Relaxed crystal structures

CuCrSe2 (R3m), relaxed in r2SCAN+rVV10:
{"group": "R3m", "cell": {"a": 3.703, "c": 19.02}, "sites": [["Cr", "3a", 0, 0, 0], ["Cu", "3a", 0, 0, 0.1434], ["Se", "3a", 0, 0, 0.2648], ["Se", "3a", 0, 0, 0.7464]]}

CuCrZrSe4 (Imma), relaxed in r2SCAN+rVV10:
{"group": "Imma", "cell": {"a": 7.532, "b": 7.577, "c": 10.599}, "sites": [["Cr", "4a", 0, 0, 0], ["Zr", "4d", 0.25, 0.25, 0.75], ["Cu", "4e", 0, 0.25, 0.3796], ["Se", "8h", 0, 0.0003, 0.2426], ["Se", "8i", 0.2306, 0.25, 0.0022]]}

Cu2Cr5Se8 (P-3m1), relaxed in r2SCAN+rVV10:
{"group": "P-3m1", "cell": {"a": 7.366, "c": 6.15}, "sites": [["Cr", "1a", 0, 0, 0], ["Cr", "1b", 0, 0, 0.5], ["Cr", "3e", 0.5, 0, 0], ["Cu", "2d", "1/3", "2/3", 0.5851], ["Se", "2d", "1/3", "2/3", 0.2096], ["Se", "6i", 0.164, 0.836, 0.7611]]}

NaCuCr2Se4 (R3m), relaxed in r2SCAN+rVV10:
{"group": "R3m", "cell": {"a": 3.726, "c": 39.179}, "sites": [["Cr", "3a", 0, 0, 0], ["Cr", "3a", 0, 0, 0.495], ["Cu", "3a", 0, 0, 0.0692], ["Na", "3a", 0, 0, 0.2464], ["Se", "3a", 0, 0, 0.3713], ["Se", "3a", 0, 0, 0.1279], ["Se", "3a", 0, 0, 0.8639], ["Se", "3a", 0, 0, 0.6325]]}

Cu2Cr2Ti3Se8 (P-3m1), relaxed in r2SCAN+rVV10:
{"group": "P-3m1", "cell": {"a": 7.399, "c": 6.221}, "sites": [["Cr", "1a", 0, 0, 0], ["Cr", "1b", 0, 0, 0.5], ["Ti", "3e", 0.5, 0, 0], ["Cu", "2d", "1/3", "2/3", 0.6016], ["Se", "2d", "1/3", "2/3", 0.2278], ["Se", "6i", 0.1628, 0.8372, 0.7561]]}

Cu2Cr5Se8 (Pm), relaxed in r2SCAN+rVV10:
{"group": "Pm", "cell": {"a": 6.387, "b": 3.678, "c": 12.467, "beta": 99.59}, "sites": [["Cr", "1a", 0, 0, 0.003], ["Cr", "1b", 0.4713, 0.5, 0.9901], ["Se", "1a", 0.6909, 0, 0.1136], ["Se", "1b", 0.1953, 0.5, 0.1251], ["Cu", "1a", 0.0493, 0, 0.2225], ["Cu", "1b", 0.5653, 0.5, 0.2134], ["Se", "1a", 0.124, 0, 0.4099], ["Se", "1b", 0.6149, 0.5, 0.4009], ["Cr", "1a", 0.8104, 0, 0.5073], ["Cr", "1b", 0.333, 0.5, 0.5186], ["Se", "1a", 0.5334, 0, 0.6321], ["Se", "1b", 0.025, 0.5, 0.6334], ["Cr", "1a", 0.9009, 0, 0.7551], ["Se", "1a", 0.2744, 0, 0.8798], ["Se", "1b", 0.7856, 0.5, 0.8821]]}

Cu2Cr5Se8 (R-3m), relaxed in r2SCAN+rVV10:
{"group": "R-3m", "cell": {"a": 7.326, "c": 18.658}, "sites": [["Cr", "3a", 0, 0, 0], ["Cr", "3b", 0, 0, 0.5], ["Cr", "9e", 0.5, 0, 0], ["Cu", "6c", 0, 0, 0.1386], ["Se", "6c", 0, 0, 0.262], ["Se", "18h", 0.1729, 0.8271, 0.0794]]}

CuCrSe2 (R3m), relaxed in r2SCAN:
{"group": "R3m", "cell": {"a": 3.725, "c": 19.066}, "sites": [["Cr", "3a", 0, 0, 0], ["Cu", "3a", 0, 0, 0.1433], ["Se", "3a", 0, 0, 0.2651], ["Se", "3a", 0, 0, 0.7463]]}

CuCrSe2 (P3m1), relaxed in r2SCAN:
{"group": "P3m1", "cell": {"a": 3.741, "c": 6.313}, "sites": [["Cr", "1a", 0, 0, 0], ["Se", "1b", "1/3", "2/3", 0.2374], ["Cu", "1c", "2/3", "1/3", 0.424], ["Se", "1c", "2/3", "1/3", 0.7925]]}

LiCuCr2Se4 (R3m), relaxed in r2SCAN+rVV10:
{"group": "R3m", "cell": {"a": 3.693, "c": 37.708}, "sites": [["Cr", "3a", 0, 0, 0], ["Cr", "3a", 0, 0, 0.5021], ["Cu", "3a", 0, 0, 0.0725], ["Li", "3a", 0, 0, 0.5825], ["Se", "3a", 0, 0, 0.7062], ["Se", "3a", 0, 0, 0.1336], ["Se", "3a", 0, 0, 0.8734], ["Se", "3a", 0, 0, 0.2972]]}

Li3Cu2Cr5Se10 (R3m), relaxed in r2SCAN+rVV10:
{"group": "R3m", "cell": {"a": 3.687, "c": 94.004}, "sites": [["Cr", "3a", 0, 0, 0], ["Cr", "3a", 0, 0, 0.0661], ["Cr", "3a", 0, 0, 0.1321], ["Cr", "3a", 0, 0, 0.1981], ["Cr", "3a", 0, 0, 0.2654], ["Li", "3a", 0, 0, 0.0327], ["Li", "3a", 0, 0, 0.0987], ["Li", "3a", 0, 0, 0.1646], ["Cu", "3a", 0, 0, 0.5602], ["Cu", "3a", 0, 0, 0.2946], ["Se", "3a", 0, 0, 0.6818], ["Se", "3a", 0, 0, 0.7478], ["Se", "3a", 0, 0, 0.8138], ["Se", "3a", 0, 0, 0.8805], ["Se", "3a", 0, 0, 0.9481], ["Se", "3a", 0, 0, 0.3847], ["Se", "3a", 0, 0, 0.4506], ["Se", "3a", 0, 0, 0.5166], ["Se", "3a", 0, 0, 0.5848], ["Se", "3a", 0, 0, 0.3191]]}
